Relaxed surfaces of Pd17Se15 (Pm-3m)

Miller indices refer to the conventional cell with roughly a = 10.6 Å. A slab's termination, or an adsorbate's site, needn't be the most stable one. Unless it was free, the lattice is the bulk crystal's, which may come from another functional.

A (110) slab with H added as an adsorbate (HPd68Se60), relaxed in RPBE with the first 69 atoms held:
129
Lattice="10.8731 0 0 0 15.3769 0 0 0 32.1203" pbc="T T F"
Se 0 0.087 6.293
Se 5.437 15.246 7.139
Pd 1.397 1.665 7.614
Pd 9.476 1.665 7.614
Pd 1.426 13.894 7.618
Pd 9.447 13.894 7.618
Se 3.607 2.483 8.449
Se 7.266 2.483 8.449
Se 3.575 12.88 8.391
Se 7.298 12.88 8.391
Pd 5.437 4.308 8.582
Se 3.274 5.953 8.893
Se 7.599 5.953 8.893
Se 2.994 9.351 8.943
Se 7.879 9.351 8.943
Pd 3.762 15.35 8.932
Pd 7.111 15.35 8.932
Pd 5.437 9.461 9.249
Pd 1.711 11.49 9.446
Pd 9.162 11.49 9.446
Se 0 13.297 9.511
Se 0 2.172 9.575
Pd 1.843 3.909 9.555
Pd 9.03 3.909 9.555
Pd 5.437 6.733 9.934
Pd 2.872 7.664 10.789
Pd 8.001 7.664 10.789
Se 0 5.17 10.862
Se 0 10.21 10.907
Se 5.437 11.241 10.896
Pd 0 7.683 11.048
Pd 3.787 13.068 10.951
Pd 7.087 13.068 10.951
Pd 3.773 2.096 11.078
Pd 7.1 2.096 11.078
Se 5.437 3.893 11.095
Se 2.546 15.285 11.168
Se 8.327 15.285 11.168
Pd 0 15.361 11.162
Pd 1.591 3.861 12.539
Pd 9.282 3.861 12.539
Pd 1.617 11.485 12.499
Pd 9.256 11.485 12.499
Se 2.95 5.922 12.635
Se 7.923 5.922 12.635
Se 2.933 9.404 12.603
Se 7.94 9.404 12.603
Pd 5.437 9.515 12.715
Pd 5.437 5.771 12.769
Se 0 13.419 12.94
Se 0 1.905 12.958
Pd 3.733 15.362 13.403
Pd 7.14 15.362 13.403
Se 3.604 12.791 13.495
Se 7.269 12.791 13.495
Se 3.549 2.543 13.571
Se 7.324 2.543 13.571
Se 0 7.623 13.556
Se 5.437 7.671 14.415
Pd 1.601 9.238 14.706
Pd 9.272 9.238 14.706
Pd 5.437 3.816 14.833
Pd 1.636 6.085 14.755
Pd 9.237 6.085 14.755
Pd 5.437 11.504 14.787
Pd 1.601 1.55 14.915
Pd 9.272 1.55 14.915
Pd 1.636 13.773 14.865
Pd 9.237 13.773 14.865
Se 5.437 15.353 15.198
Se 3.547 10.22 16.045
Se 7.326 10.22 16.045
Se 3.609 5.108 16.128
Se 7.264 5.108 16.128
Se 0 15.309 16.061
Pd 3.761 7.674 16.271
Pd 7.112 7.674 16.271
Se 0 5.738 16.685
Se 0 9.56 16.672
Pd 5.437 13.447 16.838
Pd 5.437 1.814 16.894
Se 2.932 1.71 17.011
Se 7.941 1.71 17.011
Se 2.95 13.595 16.972
Se 7.923 13.595 16.972
Pd 1.605 3.792 17.103
Pd 9.268 3.792 17.103
Pd 1.584 11.534 17.053
Pd 9.29 11.534 17.053
Pd 0 7.647 18.501
Se 2.583 7.556 18.544
Se 8.29 7.556 18.544
Pd 3.792 9.751 18.537
Pd 7.081 9.751 18.537
Se 5.437 11.58 18.516
Pd 0 15.362 18.571
Se 0 2.504 18.715
Se 5.437 3.506 18.733
Pd 3.787 5.325 18.679
Pd 7.086 5.325 18.679
Se 0 12.858 18.735
Pd 2.874 15.334 18.818
Pd 7.999 15.334 18.818
Pd 5.437 14.393 19.668
Se 0 9.852 20.033
Pd 1.831 11.605 20.017
Pd 9.042 11.605 20.017
Pd 1.709 3.752 20.148
Pd 9.164 3.752 20.148
Se 0 5.58 20.132
Pd 5.437 1.726 20.376
Se 2.991 1.621 20.672
Se 7.882 1.621 20.672
Se 3.27 13.63 20.71
Se 7.603 13.63 20.71
Pd 3.76 7.669 20.826
Pd 7.113 7.669 20.826
Pd 5.437 11.989 21.043
Se 3.578 10.199 21.132
Se 7.295 10.199 21.132
Se 3.538 5.152 21.209
Se 7.335 5.152 21.209
Pd 1.419 6.22 22.016
Pd 9.454 6.22 22.016
Pd 1.383 9.406 22.024
Pd 9.49 9.406 22.024
Se 5.437 7.571 22.697
H 5.437 9.004 23.114
Se 0 7.813 23.326

A (110) slab with H added as an adsorbate (HPd68Se60), relaxed in RPBE with the first 69 atoms held:
129
Lattice="10.8731 0 0 0 15.3769 0 0 0 32.1203" pbc="T T F"
Se 0 0.087 6.293
Se 5.437 15.246 7.139
Pd 1.397 1.665 7.614
Pd 9.476 1.665 7.614
Pd 1.426 13.894 7.618
Pd 9.447 13.894 7.618
Se 3.607 2.483 8.449
Se 7.266 2.483 8.449
Se 3.575 12.88 8.391
Se 7.298 12.88 8.391
Pd 5.437 4.308 8.582
Se 3.274 5.953 8.893
Se 7.599 5.953 8.893
Se 2.994 9.351 8.943
Se 7.879 9.351 8.943
Pd 3.762 15.35 8.932
Pd 7.111 15.35 8.932
Pd 5.437 9.461 9.249
Pd 1.711 11.49 9.446
Pd 9.162 11.49 9.446
Se 0 13.297 9.511
Se 0 2.172 9.575
Pd 1.843 3.909 9.555
Pd 9.03 3.909 9.555
Pd 5.437 6.733 9.934
Pd 2.872 7.664 10.789
Pd 8.001 7.664 10.789
Se 0 5.17 10.862
Se 0 10.21 10.907
Se 5.437 11.241 10.896
Pd 0 7.683 11.048
Pd 3.787 13.068 10.951
Pd 7.087 13.068 10.951
Pd 3.773 2.096 11.078
Pd 7.1 2.096 11.078
Se 5.437 3.893 11.095
Se 2.546 15.285 11.168
Se 8.327 15.285 11.168
Pd 0 15.361 11.162
Pd 1.591 3.861 12.539
Pd 9.282 3.861 12.539
Pd 1.617 11.485 12.499
Pd 9.256 11.485 12.499
Se 2.95 5.922 12.635
Se 7.923 5.922 12.635
Se 2.933 9.404 12.603
Se 7.94 9.404 12.603
Pd 5.437 9.515 12.715
Pd 5.437 5.771 12.769
Se 0 13.419 12.94
Se 0 1.905 12.958
Pd 3.733 15.362 13.403
Pd 7.14 15.362 13.403
Se 3.604 12.791 13.495
Se 7.269 12.791 13.495
Se 3.549 2.543 13.571
Se 7.324 2.543 13.571
Se 0 7.623 13.556
Se 5.437 7.671 14.415
Pd 1.601 9.238 14.706
Pd 9.272 9.238 14.706
Pd 5.437 3.816 14.833
Pd 1.636 6.085 14.755
Pd 9.237 6.085 14.755
Pd 5.437 11.504 14.787
Pd 1.601 1.55 14.915
Pd 9.272 1.55 14.915
Pd 1.636 13.773 14.865
Pd 9.237 13.773 14.865
Se 5.437 0.012 15.196
Se 3.59 5.097 16.119
Se 7.283 5.097 16.119
Se 3.576 10.22 16.071
Se 7.297 10.22 16.071
Se 0 15.307 16.072
Pd 3.744 7.667 16.213
Pd 7.129 7.667 16.213
Se 0 5.723 16.679
Se 0 9.59 16.664
Pd 5.437 13.493 16.816
Pd 5.437 1.849 16.917
Se 2.936 1.698 17.024
Se 7.937 1.698 17.024
Se 2.949 13.597 16.972
Se 7.924 13.597 16.972
Pd 1.613 3.779 17.123
Pd 9.26 3.779 17.123
Pd 1.604 11.529 17.101
Pd 9.269 11.529 17.101
Pd 0 7.661 18.446
Se 2.571 7.691 18.445
Se 8.302 7.691 18.445
Pd 3.814 5.464 18.646
Pd 7.059 5.464 18.646
Pd 3.772 9.915 18.614
Pd 7.101 9.915 18.614
Se 5.437 11.762 18.624
Pd 0 15.342 18.589
Se 0 2.494 18.73
Se 5.437 3.601 18.721
Se 0 12.812 18.747
Pd 2.883 15.303 18.826
Pd 7.99 15.303 18.826
Pd 5.437 14.129 19.773
Pd 1.752 3.788 20.126
Pd 9.121 3.788 20.126
Se 0 5.574 20.051
Se 0 9.749 20.096
Pd 1.766 11.526 20.13
Pd 9.107 11.526 20.13
Pd 5.437 1.643 20.24
Se 2.981 1.629 20.651
Se 7.892 1.629 20.651
Pd 3.779 7.647 20.685
Pd 7.094 7.647 20.685
Se 3.154 13.56 20.752
Se 7.719 13.56 20.752
H 5.437 0.084 20.901
Se 3.59 5.174 21.198
Se 7.283 5.174 21.198
Se 3.587 10.14 21.233
Se 7.286 10.14 21.233
Pd 5.437 11.869 21.293
Pd 1.423 6.133 21.964
Pd 9.45 6.133 21.964
Pd 1.403 9.251 22.063
Pd 9.47 9.251 22.063
Se 5.437 7.585 22.495
Se 0 7.644 23.352

A (110) slab with S added as an adsorbate (Pd68SSe60), relaxed in RPBE with the first 69 atoms held:
129
Lattice="10.8731 0 0 0 15.3769 0 0 0 32.1203" pbc="T T F"
Se 0 0.087 6.293
Se 5.437 15.246 7.139
Pd 1.397 1.665 7.614
Pd 9.476 1.665 7.614
Pd 1.426 13.894 7.618
Pd 9.447 13.894 7.618
Se 3.607 2.483 8.449
Se 7.266 2.483 8.449
Se 3.575 12.88 8.391
Se 7.298 12.88 8.391
Pd 5.437 4.308 8.582
Se 3.274 5.953 8.893
Se 7.599 5.953 8.893
Se 2.994 9.351 8.943
Se 7.879 9.351 8.943
Pd 3.762 15.35 8.932
Pd 7.111 15.35 8.932
Pd 5.437 9.461 9.249
Pd 1.711 11.49 9.446
Pd 9.162 11.49 9.446
Se 0 13.297 9.511
Se 0 2.172 9.575
Pd 1.843 3.909 9.555
Pd 9.03 3.909 9.555
Pd 5.437 6.733 9.934
Pd 2.872 7.664 10.789
Pd 8.001 7.664 10.789
Se 0 5.17 10.862
Se 0 10.21 10.907
Se 5.437 11.241 10.896
Pd 0 7.683 11.048
Pd 3.787 13.068 10.951
Pd 7.087 13.068 10.951
Pd 3.773 2.096 11.078
Pd 7.1 2.096 11.078
Se 5.437 3.893 11.095
Se 2.546 15.285 11.168
Se 8.327 15.285 11.168
Pd 0 15.361 11.162
Pd 1.591 3.861 12.539
Pd 9.282 3.861 12.539
Pd 1.617 11.485 12.499
Pd 9.256 11.485 12.499
Se 2.95 5.922 12.635
Se 7.923 5.922 12.635
Se 2.933 9.404 12.603
Se 7.94 9.404 12.603
Pd 5.437 9.515 12.715
Pd 5.437 5.771 12.769
Se 0 13.419 12.94
Se 0 1.905 12.958
Pd 3.733 15.362 13.403
Pd 7.14 15.362 13.403
Se 3.604 12.791 13.495
Se 7.269 12.791 13.495
Se 3.549 2.543 13.571
Se 7.324 2.543 13.571
Se 0 7.623 13.556
Se 5.437 7.671 14.415
Pd 1.601 9.238 14.706
Pd 9.272 9.238 14.706
Pd 5.437 3.816 14.833
Pd 1.636 6.085 14.755
Pd 9.237 6.085 14.755
Pd 5.437 11.504 14.787
Pd 1.601 1.55 14.915
Pd 9.272 1.55 14.915
Pd 1.636 13.773 14.865
Pd 9.237 13.773 14.865
Se 5.438 15.343 15.208
Se 7.299 10.214 16.012
Se 3.597 5.112 16.135
Se 7.309 5.089 16.097
Se 3.562 10.213 16.089
Se 0 15.31 16.072
Pd 7.114 7.663 16.228
Pd 3.768 7.674 16.293
Se 0.019 5.725 16.696
Se 10.859 9.554 16.662
Pd 5.463 1.826 16.883
Pd 5.426 13.487 16.902
Se 2.965 1.691 17.007
Se 7.963 1.716 17.019
Se 2.923 13.553 16.956
Se 7.911 13.606 16.983
Pd 1.624 3.768 17.149
Pd 9.302 3.782 17.146
Pd 1.56 11.503 17.061
Pd 9.231 11.514 17.069
Pd 10.863 7.63 18.484
Se 8.289 7.659 18.472
Pd 7.089 9.862 18.515
Pd 7.104 5.417 18.616
Se 2.612 7.582 18.587
Pd 3.831 9.787 18.65
Pd 10.854 15.297 18.589
Se 5.488 3.557 18.682
Pd 3.803 5.357 18.693
Se 5.423 11.689 18.723
Se 10.776 12.752 18.706
Se 0.079 2.458 18.796
Pd 2.822 15.233 18.765
Pd 8.012 15.338 18.809
Pd 1.625 11.391 20.007
Se 0.134 5.535 20.099
Se 10.594 9.693 20.057
Pd 8.868 11.518 20.059
Pd 1.847 3.715 20.197
Pd 9.219 3.794 20.167
Pd 5.574 1.783 20.351
Pd 5.226 13.616 20.451
Pd 7.067 7.611 20.63
Se 2.732 13.526 20.574
Se 3.135 1.434 20.682
Se 8.021 1.632 20.685
Se 7.733 13.658 20.682
Pd 3.765 7.768 20.915
Pd 6.207 10.935 21.034
Se 7.336 5.129 21.156
Se 3.496 10.208 21.217
Se 3.584 5.236 21.267
S 4.92 0.128 21.814
Pd 9.473 6.104 21.905
Pd 9.027 9.199 21.925
Pd 1.414 6.322 22.016
Pd 1.162 9.393 22.018
Se 5.63 7.695 22.626
Se 6.887 9.767 23.025
Se 10.666 7.771 23.289

A (110) slab with S added as an adsorbate (Pd68SSe60), relaxed in RPBE with the first 69 atoms held:
129
Lattice="10.8731 0 0 0 15.3769 0 0 0 32.1203" pbc="T T F"
Se 0 0.087 6.293
Se 5.437 15.246 7.139
Pd 1.397 1.665 7.614
Pd 9.476 1.665 7.614
Pd 1.426 13.894 7.618
Pd 9.447 13.894 7.618
Se 3.607 2.483 8.449
Se 7.266 2.483 8.449
Se 3.575 12.88 8.391
Se 7.298 12.88 8.391
Pd 5.437 4.308 8.582
Se 3.274 5.953 8.893
Se 7.599 5.953 8.893
Se 2.994 9.351 8.943
Se 7.879 9.351 8.943
Pd 3.762 15.35 8.932
Pd 7.111 15.35 8.932
Pd 5.437 9.461 9.249
Pd 1.711 11.49 9.446
Pd 9.162 11.49 9.446
Se 0 13.297 9.511
Se 0 2.172 9.575
Pd 1.843 3.909 9.555
Pd 9.03 3.909 9.555
Pd 5.437 6.733 9.934
Pd 2.872 7.664 10.789
Pd 8.001 7.664 10.789
Se 0 5.17 10.862
Se 0 10.21 10.907
Se 5.437 11.241 10.896
Pd 0 7.683 11.048
Pd 3.787 13.068 10.951
Pd 7.087 13.068 10.951
Pd 3.773 2.096 11.078
Pd 7.1 2.096 11.078
Se 5.437 3.893 11.095
Se 2.546 15.285 11.168
Se 8.327 15.285 11.168
Pd 0 15.361 11.162
Pd 1.591 3.861 12.539
Pd 9.282 3.861 12.539
Pd 1.617 11.485 12.499
Pd 9.256 11.485 12.499
Se 2.95 5.922 12.635
Se 7.923 5.922 12.635
Se 2.933 9.404 12.603
Se 7.94 9.404 12.603
Pd 5.437 9.515 12.715
Pd 5.437 5.771 12.769
Se 0 13.419 12.94
Se 0 1.905 12.958
Pd 3.733 15.362 13.403
Pd 7.14 15.362 13.403
Se 3.604 12.791 13.495
Se 7.269 12.791 13.495
Se 3.549 2.543 13.571
Se 7.324 2.543 13.571
Se 0 7.623 13.556
Se 5.437 7.671 14.415
Pd 1.601 9.238 14.706
Pd 9.272 9.238 14.706
Pd 5.437 3.816 14.833
Pd 1.636 6.085 14.755
Pd 9.237 6.085 14.755
Pd 5.437 11.504 14.787
Pd 1.601 1.55 14.915
Pd 9.272 1.55 14.915
Pd 1.636 13.773 14.865
Pd 9.237 13.773 14.865
Se 5.434 15.358 15.206
Se 3.543 10.227 16.04
Se 7.336 10.238 16.047
Se 3.604 5.098 16.134
Se 7.268 5.106 16.133
Se 0 15.309 16.061
Pd 3.732 7.671 16.213
Pd 7.163 7.674 16.225
Se 10.87 5.747 16.69
Se 10.862 9.561 16.69
Pd 5.429 1.829 16.907
Pd 5.433 13.451 16.853
Se 2.924 1.706 17.014
Se 7.931 1.725 17.009
Se 2.946 13.588 16.975
Se 7.92 13.615 16.981
Pd 1.586 3.779 17.098
Pd 9.254 3.807 17.139
Pd 1.574 11.536 17.073
Pd 9.273 11.547 17.112
Se 2.581 7.569 18.448
Pd 0.017 7.65 18.54
Se 8.307 7.578 18.464
Pd 7.084 9.749 18.543
Pd 3.733 9.782 18.542
Se 5.423 11.565 18.52
Pd 10.866 15.366 18.573
Se 10.838 2.51 18.713
Se 5.423 3.542 18.739
Pd 3.739 5.341 18.696
Pd 7.079 5.371 18.688
Se 10.844 12.86 18.752
Pd 2.895 15.324 18.82
Pd 8.017 15.366 18.823
Pd 5.478 14.416 19.689
Pd 1.847 11.669 20.019
Pd 1.75 3.68 20.078
Pd 9.061 11.573 20.106
Se 0.165 5.617 20.227
Se 0.09 9.851 20.165
Pd 9.22 3.846 20.252
Pd 5.486 1.76 20.376
Pd 3.873 7.636 20.622
Se 3.04 1.611 20.666
Se 7.926 1.673 20.678
Pd 6.96 7.681 20.725
Se 3.286 13.645 20.745
Se 7.639 13.654 20.69
Pd 5.325 11.992 21.027
Se 7.176 10.191 21.095
Se 7.266 5.214 21.199
Se 3.504 10.175 21.156
Se 3.418 5.17 21.273
Pd 9.369 6.198 21.97
Pd 9.337 9.38 21.993
Pd 1.415 6.426 22.234
Pd 1.359 9.242 22.285
Se 4.892 7.759 22.91
Se 10.482 7.809 23.458
S 2.748 7.803 23.672

A (110) slab with H added as an adsorbate (HPd68Se60), relaxed in RPBE with the first 69 atoms held:
129
Lattice="10.8731 0 0 0 15.3769 0 0 0 32.1203" pbc="T T F"
Se 0 0.087 6.293
Se 5.437 15.246 7.139
Pd 1.397 1.665 7.614
Pd 9.476 1.665 7.614
Pd 1.426 13.894 7.618
Pd 9.447 13.894 7.618
Se 3.607 2.483 8.449
Se 7.266 2.483 8.449
Se 3.575 12.88 8.391
Se 7.298 12.88 8.391
Pd 5.437 4.308 8.582
Se 3.274 5.953 8.893
Se 7.599 5.953 8.893
Se 2.994 9.351 8.943
Se 7.879 9.351 8.943
Pd 3.762 15.35 8.932
Pd 7.111 15.35 8.932
Pd 5.437 9.461 9.249
Pd 1.711 11.49 9.446
Pd 9.162 11.49 9.446
Se 0 13.297 9.511
Se 0 2.172 9.575
Pd 1.843 3.909 9.555
Pd 9.03 3.909 9.555
Pd 5.437 6.733 9.934
Pd 2.872 7.664 10.789
Pd 8.001 7.664 10.789
Se 0 5.17 10.862
Se 0 10.21 10.907
Se 5.437 11.241 10.896
Pd 0 7.683 11.048
Pd 3.787 13.068 10.951
Pd 7.087 13.068 10.951
Pd 3.773 2.096 11.078
Pd 7.1 2.096 11.078
Se 5.437 3.893 11.095
Se 2.546 15.285 11.168
Se 8.327 15.285 11.168
Pd 0 15.361 11.162
Pd 1.591 3.861 12.539
Pd 9.282 3.861 12.539
Pd 1.617 11.485 12.499
Pd 9.256 11.485 12.499
Se 2.95 5.922 12.635
Se 7.923 5.922 12.635
Se 2.933 9.404 12.603
Se 7.94 9.404 12.603
Pd 5.437 9.515 12.715
Pd 5.437 5.771 12.769
Se 0 13.419 12.94
Se 0 1.905 12.958
Pd 3.733 15.362 13.403
Pd 7.14 15.362 13.403
Se 3.604 12.791 13.495
Se 7.269 12.791 13.495
Se 3.549 2.543 13.571
Se 7.324 2.543 13.571
Se 0 7.623 13.556
Se 5.437 7.671 14.415
Pd 1.601 9.238 14.706
Pd 9.272 9.238 14.706
Pd 5.437 3.816 14.833
Pd 1.636 6.085 14.755
Pd 9.237 6.085 14.755
Pd 5.437 11.504 14.787
Pd 1.601 1.55 14.915
Pd 9.272 1.55 14.915
Pd 1.636 13.773 14.865
Pd 9.237 13.773 14.865
Se 5.438 15.363 15.197
Se 7.308 10.21 16.032
Se 7.277 5.095 16.125
Se 3.558 10.225 16.078
Se 0 15.31 16.071
Se 3.614 5.12 16.16
Pd 7.113 7.661 16.227
Pd 3.749 7.676 16.259
Se 0.001 5.735 16.692
Se 0.012 9.565 16.664
Pd 5.442 1.835 16.886
Pd 5.442 13.489 16.853
Se 2.942 1.724 16.992
Se 7.942 1.701 17.02
Se 2.945 13.593 16.96
Se 7.923 13.597 16.968
Pd 1.594 3.791 17.106
Pd 9.274 3.784 17.145
Pd 1.574 11.536 17.084
Pd 9.276 11.522 17.055
Pd 0.026 7.649 18.474
Se 2.636 7.609 18.538
Se 8.301 7.613 18.461
Pd 7.106 9.834 18.529
Pd 3.831 9.842 18.628
Se 5.472 11.675 18.615
Pd 10.846 15.319 18.589
Pd 3.788 5.349 18.725
Pd 7.057 5.348 18.665
Se 10.849 12.799 18.745
Se 0.012 2.472 18.756
Se 5.418 3.496 18.752
Pd 2.874 15.325 18.78
Pd 7.937 15.298 18.834
Pd 8.954 11.558 20.01
Pd 5.39 13.958 19.965
Pd 5.457 1.419 20.101
Pd 1.8 3.687 20.123
Se 0.103 5.521 20.109
Se 10.721 9.763 20.053
Pd 1.774 11.574 20.098
Pd 9.16 3.751 20.196
Pd 7.113 7.585 20.637
Se 3.052 1.561 20.678
Se 7.875 1.575 20.701
Se 7.72 13.596 20.741
Se 3.007 13.707 20.652
Pd 3.812 7.797 20.982
Pd 6.235 11.218 20.96
Se 7.286 5.103 21.187
Se 3.659 10.315 21.176
Se 3.528 5.222 21.287
H 2.146 7.893 21.693
Pd 9.057 9.307 21.838
Pd 9.424 6.086 21.919
Pd 1.387 6.346 22.083
Pd 1.266 9.383 22.075
Se 5.752 7.861 22.65
Se 6.952 9.972 22.949
Se 10.554 7.825 23.274

A (110) slab with H added as an adsorbate (HPd68Se60), relaxed in RPBE with the first 69 atoms held:
129
Lattice="10.8731 0 0 0 15.3769 0 0 0 32.1203" pbc="T T F"
Se 0 0.087 6.293
Se 5.437 15.246 7.139
Pd 1.397 1.665 7.614
Pd 9.476 1.665 7.614
Pd 1.426 13.894 7.618
Pd 9.447 13.894 7.618
Se 3.607 2.483 8.449
Se 7.266 2.483 8.449
Se 3.575 12.88 8.391
Se 7.298 12.88 8.391
Pd 5.437 4.308 8.582
Se 3.274 5.953 8.893
Se 7.599 5.953 8.893
Se 2.994 9.351 8.943
Se 7.879 9.351 8.943
Pd 3.762 15.35 8.932
Pd 7.111 15.35 8.932
Pd 5.437 9.461 9.249
Pd 1.711 11.49 9.446
Pd 9.162 11.49 9.446
Se 0 13.297 9.511
Se 0 2.172 9.575
Pd 1.843 3.909 9.555
Pd 9.03 3.909 9.555
Pd 5.437 6.733 9.934
Pd 2.872 7.664 10.789
Pd 8.001 7.664 10.789
Se 0 5.17 10.862
Se 0 10.21 10.907
Se 5.437 11.241 10.896
Pd 0 7.683 11.048
Pd 3.787 13.068 10.951
Pd 7.087 13.068 10.951
Pd 3.773 2.096 11.078
Pd 7.1 2.096 11.078
Se 5.437 3.893 11.095
Se 2.546 15.285 11.168
Se 8.327 15.285 11.168
Pd 0 15.361 11.162
Pd 1.591 3.861 12.539
Pd 9.282 3.861 12.539
Pd 1.617 11.485 12.499
Pd 9.256 11.485 12.499
Se 2.95 5.922 12.635
Se 7.923 5.922 12.635
Se 2.933 9.404 12.603
Se 7.94 9.404 12.603
Pd 5.437 9.515 12.715
Pd 5.437 5.771 12.769
Se 0 13.419 12.94
Se 0 1.905 12.958
Pd 3.733 15.362 13.403
Pd 7.14 15.362 13.403
Se 3.604 12.791 13.495
Se 7.269 12.791 13.495
Se 3.549 2.543 13.571
Se 7.324 2.543 13.571
Se 0 7.623 13.556
Se 5.437 7.671 14.415
Pd 1.601 9.238 14.706
Pd 9.272 9.238 14.706
Pd 5.437 3.816 14.833
Pd 1.636 6.085 14.755
Pd 9.237 6.085 14.755
Pd 5.437 11.504 14.787
Pd 1.601 1.55 14.915
Pd 9.272 1.55 14.915
Pd 1.636 13.773 14.865
Pd 9.237 13.773 14.865
Se 5.437 15.359 15.198
Se 7.306 10.209 16.023
Se 7.278 5.093 16.128
Se 3.557 10.22 16.078
Se -0.001 15.311 16.051
Se 3.615 5.116 16.152
Pd 7.116 7.662 16.226
Pd 3.762 7.68 16.28
Se 0.004 5.725 16.689
Se 0.004 9.556 16.664
Pd 5.447 1.827 16.891
Pd 5.437 13.482 16.854
Se 2.944 1.716 16.992
Se 7.948 1.697 17.019
Pd 9.267 11.514 17.049
Se 2.939 13.582 16.953
Se 7.919 13.59 16.962
Pd 1.598 3.781 17.105
Pd 9.278 3.777 17.146
Pd 1.57 11.527 17.064
Pd 0.027 7.63 18.476
Se 8.313 7.597 18.461
Pd 7.099 9.817 18.513
Se 2.629 7.573 18.573
Pd 3.843 9.783 18.62
Se 5.457 11.65 18.604
Pd 10.839 15.31 18.619
Pd 3.804 5.334 18.708
Pd 7.087 5.335 18.674
Se 0.017 2.48 18.777
Se 5.441 3.488 18.756
Se 10.827 12.778 18.75
Pd 2.857 15.309 18.772
Pd 7.954 15.293 18.829
Pd 5.377 13.945 19.942
Se 10.695 9.755 20.029
Pd 8.929 11.544 20.016
Pd 1.823 3.68 20.115
Se 0.142 5.524 20.123
Pd 1.762 11.546 20.059
Pd 5.47 1.463 20.156
Pd 9.177 3.746 20.221
H 10.816 15.309 20.177
Pd 7.123 7.58 20.627
Se 3.006 13.669 20.632
Se 3.061 1.559 20.66
Se 7.887 1.579 20.696
Se 7.692 13.576 20.733
Pd 3.801 7.809 20.891
Pd 6.195 11.206 20.939
Se 7.329 5.11 21.214
Se 3.569 10.266 21.203
Se 3.535 5.252 21.265
Pd 9.072 9.258 21.846
Pd 9.474 6.112 21.922
Pd 1.423 6.41 22.006
Pd 1.204 9.474 22.016
Se 5.686 7.846 22.59
Se 6.929 9.941 22.906
Se 10.662 7.843 23.253

A (110) slab with C added as an adsorbate (CPd68Se60), relaxed in RPBE with the first 69 atoms held:
129
Lattice="10.8731 0 0 0 15.3769 0 0 0 32.1203" pbc="T T F"
Se 0 0.087 6.293
Se 5.437 15.246 7.139
Pd 1.397 1.665 7.614
Pd 9.476 1.665 7.614
Pd 1.426 13.894 7.618
Pd 9.447 13.894 7.618
Se 3.607 2.483 8.449
Se 7.266 2.483 8.449
Se 3.575 12.88 8.391
Se 7.298 12.88 8.391
Pd 5.437 4.308 8.582
Se 3.274 5.953 8.893
Se 7.599 5.953 8.893
Se 2.994 9.351 8.943
Se 7.879 9.351 8.943
Pd 3.762 15.35 8.932
Pd 7.111 15.35 8.932
Pd 5.437 9.461 9.249
Pd 1.711 11.49 9.446
Pd 9.162 11.49 9.446
Se 0 13.297 9.511
Se 0 2.172 9.575
Pd 1.843 3.909 9.555
Pd 9.03 3.909 9.555
Pd 5.437 6.733 9.934
Pd 2.872 7.664 10.789
Pd 8.001 7.664 10.789
Se 0 5.17 10.862
Se 0 10.21 10.907
Se 5.437 11.241 10.896
Pd 0 7.683 11.048
Pd 3.787 13.068 10.951
Pd 7.087 13.068 10.951
Pd 3.773 2.096 11.078
Pd 7.1 2.096 11.078
Se 5.437 3.893 11.095
Se 2.546 15.285 11.168
Se 8.327 15.285 11.168
Pd 0 15.361 11.162
Pd 1.591 3.861 12.539
Pd 9.282 3.861 12.539
Pd 1.617 11.485 12.499
Pd 9.256 11.485 12.499
Se 2.95 5.922 12.635
Se 7.923 5.922 12.635
Se 2.933 9.404 12.603
Se 7.94 9.404 12.603
Pd 5.437 9.515 12.715
Pd 5.437 5.771 12.769
Se 0 13.419 12.94
Se 0 1.905 12.958
Pd 3.733 15.362 13.403
Pd 7.14 15.362 13.403
Se 3.604 12.791 13.495
Se 7.269 12.791 13.495
Se 3.549 2.543 13.571
Se 7.324 2.543 13.571
Se 0 7.623 13.556
Se 5.437 7.671 14.415
Pd 1.601 9.238 14.706
Pd 9.272 9.238 14.706
Pd 5.437 3.816 14.833
Pd 1.636 6.085 14.755
Pd 9.237 6.085 14.755
Pd 5.437 11.504 14.787
Pd 1.601 1.55 14.915
Pd 9.272 1.55 14.915
Pd 1.636 13.773 14.865
Pd 9.237 13.773 14.865
Se 5.439 15.373 15.204
Se 3.609 5.108 16.138
Se 3.561 10.233 16.058
Se 7.31 10.216 16.084
Se 10.872 15.305 16.068
Se 7.269 5.093 16.151
Pd 3.747 7.675 16.226
Pd 7.142 7.664 16.203
Se 0.012 9.577 16.65
Se 10.871 5.726 16.661
Pd 5.443 13.474 16.844
Pd 5.448 1.844 16.912
Se 2.946 1.731 16.999
Se 7.944 1.687 17.028
Se 2.947 13.615 16.978
Se 7.926 13.578 16.979
Pd 1.613 3.798 17.119
Pd 9.274 3.766 17.114
Pd 1.588 11.549 17.092
Pd 9.291 11.523 17.109
Se 8.326 7.621 18.436
Pd 0.004 7.648 18.456
Se 2.574 7.638 18.484
Pd 7.139 9.848 18.618
Pd 3.8 9.853 18.555
Se 5.459 11.656 18.576
Pd 10.853 15.343 18.578
Se 0.012 2.489 18.726
Pd 3.821 5.406 18.67
Pd 7.111 5.384 18.711
Pd 2.83 0 18.807
Se 5.455 3.556 18.751
Se 0.006 12.834 18.777
Pd 7.943 15.281 18.831
Pd 5.356 14.267 19.813
Se 10.768 5.553 20.019
Se 0.066 9.832 20.003
Pd 9.093 3.705 20.094
Pd 9.095 11.539 20.128
Pd 1.883 11.611 20.118
Pd 1.714 3.837 20.175
Pd 5.391 1.699 20.335
Se 7.832 1.587 20.674
Se 2.957 1.675 20.672
Pd 7.141 7.635 20.675
Pd 3.835 7.669 20.681
Se 3.105 13.757 20.69
Se 7.679 13.595 20.801
Pd 5.825 11.879 21.066
Se 3.593 5.188 21.232
Se 3.73 10.243 21.154
Se 7.424 5.203 21.316
Se 7.468 10.029 21.403
Pd 1.46 6.242 21.912
Pd 9.654 6.345 22.036
Pd 1.588 9.101 21.987
Pd 9.793 9.281 22.113
Se 5.481 7.614 22.48
C 0.229 7.722 22.719
Se 10.009 7.792 24.251
